Relaxed structures: Im-3m Li(110) on Pm-3m ZrRu(110)

16 cells of Li(110) on 9 of ZrRu(110), with [1-10] along [2-21]; the film is strained by −0.6% and −0.6% in the plane and +0.4% along its normal. The learned potential PET-MAD placed the film on the substrate, for up to three pairs of terminations. DFT then relaxed up to 6 Å on each side of the interface, with the rest of the substrate held and the rest of the film rigid, and the same atoms of each slab alone.

The interface (Li80Ru45Zr45), relaxed in r2SCAN+rVV10:
170
Lattice="3.2541 9.204 0 -13.0164 4.602 0 0 0 34.56" pbc="T T F"
Zr -13.01 4.602 6.632
Zr -9.756 4.602 6.632
Zr -6.502 4.602 6.632
Zr -3.247 4.602 6.632
Zr 0.007 4.602 6.632
Zr -9.756 9.204 6.632
Zr -6.502 9.204 6.632
Zr -3.248 9.204 6.632
Zr 0.007 9.204 6.632
Ru -4.874 2.298 6.88
Ru -1.62 2.298 6.88
Ru -11.382 6.9 6.88
Ru -8.128 6.9 6.88
Ru -4.874 6.9 6.88
Ru -1.62 6.9 6.88
Ru 1.634 6.9 6.88
Ru -8.128 11.502 6.88
Ru -4.874 11.502 6.88
Zr -6.502 2.301 8.948
Zr -3.248 2.301 8.948
Zr 0.006 2.301 8.948
Zr -9.757 6.904 8.948
Zr -6.502 6.904 8.948
Zr -3.248 6.904 8.948
Zr 0.006 6.904 8.948
Zr -9.757 11.505 8.948
Zr -6.502 11.505 8.948
Ru -11.39 4.6 8.967
Ru -8.136 4.6 8.967
Ru -4.882 4.6 8.967
Ru -1.628 4.6 8.967
Ru 1.627 4.6 8.967
Ru -8.136 9.202 8.967
Ru -4.882 9.202 8.967
Ru -1.628 9.202 8.967
Ru 1.627 9.202 8.967
Zr 0 0 11.287
Ru -4.881 2.301 11.287
Ru -1.627 2.301 11.287
Zr -9.762 4.602 11.287
Zr -6.508 4.602 11.287
Zr -3.254 4.602 11.287
Zr 0 4.602 11.287
Ru -11.389 6.903 11.287
Ru -8.135 6.903 11.287
Ru -4.881 6.903 11.287
Ru -1.627 6.903 11.287
Ru 1.627 6.903 11.287
Zr -9.762 9.204 11.287
Zr -6.508 9.204 11.287
Zr -3.254 9.204 11.287
Zr 0 9.204 11.287
Ru -8.135 11.505 11.287
Ru -4.881 11.505 11.287
Zr -3.257 2.308 13.604
Zr -0.001 2.304 13.597
Ru -11.39 4.602 13.567
Ru -8.134 4.603 13.569
Ru -4.879 4.597 13.576
Ru -1.629 4.603 13.577
Ru 1.625 4.605 13.572
Zr -9.761 6.904 13.596
Zr -6.508 6.903 13.599
Zr -3.255 6.903 13.605
Zr -0.002 6.903 13.599
Ru -8.134 9.201 13.572
Ru -4.88 9.203 13.577
Ru -1.63 9.209 13.577
Ru 1.625 9.204 13.569
Zr -9.764 11.504 13.596
Zr -6.508 11.502 13.597
Zr -3.252 11.498 13.604
Ru -4.882 2.301 15.813
Ru -1.619 2.294 15.768
Ru -11.39 6.905 15.768
Ru -8.133 6.905 15.792
Ru -4.877 6.891 15.77
Ru -1.634 6.916 15.771
Ru 1.622 6.901 15.791
Ru -8.137 11.503 15.769
Ru -4.891 11.512 15.768
Zr -9.764 4.612 15.885
Zr -6.507 4.595 15.885
Zr -3.243 4.597 15.929
Zr -0.017 4.61 15.905
Zr -9.764 9.204 15.877
Zr -6.494 9.196 15.905
Zr -3.268 9.21 15.93
Zr -0.004 9.211 15.886
Zr -9.762 13.796 15.885
Li 0.051 2.298 17.93
Li -6.439 6.84 17.946
Li -3.257 6.904 17.945
Li -0.07 6.967 17.946
Li -6.56 11.505 17.93
Li -3.117 2.286 18
Li -9.825 6.926 17.996
Li -9.71 11.48 17.996
Li -3.397 11.522 18.002
Li 1.626 4.716 18.396
Li -8.141 9.086 18.395
Li -4.909 4.47 18.464
Li -11.39 4.595 18.453
Li -8.188 4.702 18.484
Li 1.677 9.111 18.485
Li -1.603 9.338 18.466
Li -1.575 4.681 18.852
Li -4.94 9.126 18.859
Li -0.515 2.273 20.747
Li -4.66 6.466 20.703
Li 1.169 6.492 20.734
Li -7.676 7.323 20.736
Li -1.848 7.335 20.7
Li -5.997 11.554 20.747
Li -10.805 8.132 20.818
Li -8.717 10.293 20.813
Li -3.651 3.376 20.867
Li -6.817 4.285 20.914
Li -10.037 5.298 20.889
Li 0.305 9.526 20.915
Li -2.868 10.427 20.869
Li -9.495 13.127 20.892
Li -2.03 2.614 23.294
Li -5.284 3.764 23.294
Li 0.41 4.339 23.294
Li -8.538 4.915 23.294
Li -2.844 5.49 23.294
Li -11.792 6.065 23.294
Li -6.098 6.64 23.294
Li -0.403 7.216 23.294
Li -9.352 7.791 23.294
Li -3.657 8.366 23.294
Li 2.037 8.941 23.294
Li -6.911 9.517 23.294
Li -1.217 10.092 23.294
Li -10.165 10.667 23.294
Li -4.471 11.242 23.294
Li -7.725 12.393 23.294
Li -0.407 2.031 25.716
Li -3.661 3.182 25.716
Li -6.915 4.332 25.716
Li -1.221 4.907 25.716
Li -10.17 5.483 25.716
Li -4.475 6.058 25.716
Li 1.22 6.633 25.716
Li -7.729 7.208 25.716
Li -2.034 7.784 25.716
Li -10.983 8.359 25.716
Li -5.288 8.934 25.716
Li 0.406 9.509 25.716
Li -8.543 10.085 25.716
Li -2.848 10.66 25.716
Li -6.102 11.81 25.716
Li -9.356 12.961 25.716
Li -2.039 2.615 28.084
Li -5.293 3.765 28.084
Li 0.402 4.341 28.084
Li -8.547 4.916 28.084
Li -2.852 5.491 28.084
Li -11.801 6.066 28.084
Li -6.106 6.641 28.084
Li -0.412 7.217 28.084
Li -9.361 7.792 28.084
Li -3.666 8.367 28.084
Li 2.029 8.943 28.084
Li -6.92 9.518 28.084
Li -1.225 10.093 28.084
Li -10.174 10.668 28.084
Li -4.479 11.243 28.084
Li -7.734 12.394 28.084

The strained slab of Im-3m Li(110) alone (Li80), relaxed in r2SCAN+rVV10:
80
Lattice="3.2541 9.204 0 -13.0164 4.602 0 0 0 23.04" pbc="T T F"
Li -2.027 2.628 6.733
Li -5.281 3.779 6.733
Li 0.414 4.354 6.733
Li -8.535 4.929 6.733
Li -2.84 5.505 6.733
Li -11.789 6.08 6.733
Li -6.094 6.655 6.733
Li -0.4 7.231 6.733
Li -9.348 7.806 6.733
Li -3.654 8.381 6.733
Li 2.041 8.956 6.733
Li -6.908 9.531 6.733
Li -1.213 10.107 6.733
Li -10.162 10.682 6.733
Li -4.467 11.257 6.733
Li -7.721 12.408 6.733
Li -0.394 2.047 9.099
Li -3.648 3.198 9.099
Li -6.902 4.348 9.099
Li -1.207 4.924 9.099
Li -10.156 5.499 9.099
Li -4.462 6.074 9.099
Li 1.233 6.649 9.099
Li -7.716 7.225 9.099
Li -2.021 7.8 9.099
Li -10.97 8.375 9.099
Li -5.275 8.95 9.099
Li 0.42 9.526 9.099
Li -8.529 10.101 9.099
Li -2.834 10.676 9.099
Li -6.089 11.827 9.099
Li -9.343 12.977 9.099
Li -2.018 2.626 11.517
Li -5.272 3.777 11.517
Li 0.423 4.352 11.517
Li -8.526 4.927 11.517
Li -2.831 5.503 11.517
Li -11.78 6.078 11.517
Li -6.085 6.653 11.517
Li -0.391 7.228 11.517
Li -9.339 7.804 11.517
Li -3.645 8.379 11.517
Li 2.05 8.954 11.517
Li -6.899 9.529 11.517
Li -1.204 10.105 11.517
Li -10.153 10.68 11.517
Li -4.458 11.255 11.517
Li -7.712 12.406 11.517
Li -0.395 2.044 13.939
Li -3.649 3.194 13.939
Li -6.903 4.345 13.939
Li -1.208 4.92 13.939
Li -10.157 5.495 13.939
Li -4.463 6.071 13.939
Li 1.232 6.646 13.939
Li -7.717 7.221 13.939
Li -2.022 7.796 13.939
Li -10.971 8.371 13.939
Li -5.276 8.947 13.939
Li 0.419 9.522 13.939
Li -8.53 10.097 13.939
Li -2.835 10.672 13.939
Li -6.089 11.823 13.939
Li -9.344 12.974 13.939
Li -2.026 2.627 16.307
Li -5.281 3.778 16.307
Li 0.414 4.353 16.307
Li -8.535 4.928 16.307
Li -2.84 5.504 16.307
Li -11.789 6.079 16.307
Li -6.094 6.654 16.307
Li -0.399 7.23 16.307
Li -9.348 7.805 16.307
Li -3.653 8.38 16.307
Li 2.041 8.955 16.307
Li -6.907 9.53 16.307
Li -1.213 10.106 16.307
Li -10.162 10.681 16.307
Li -4.467 11.256 16.307
Li -7.721 12.407 16.307
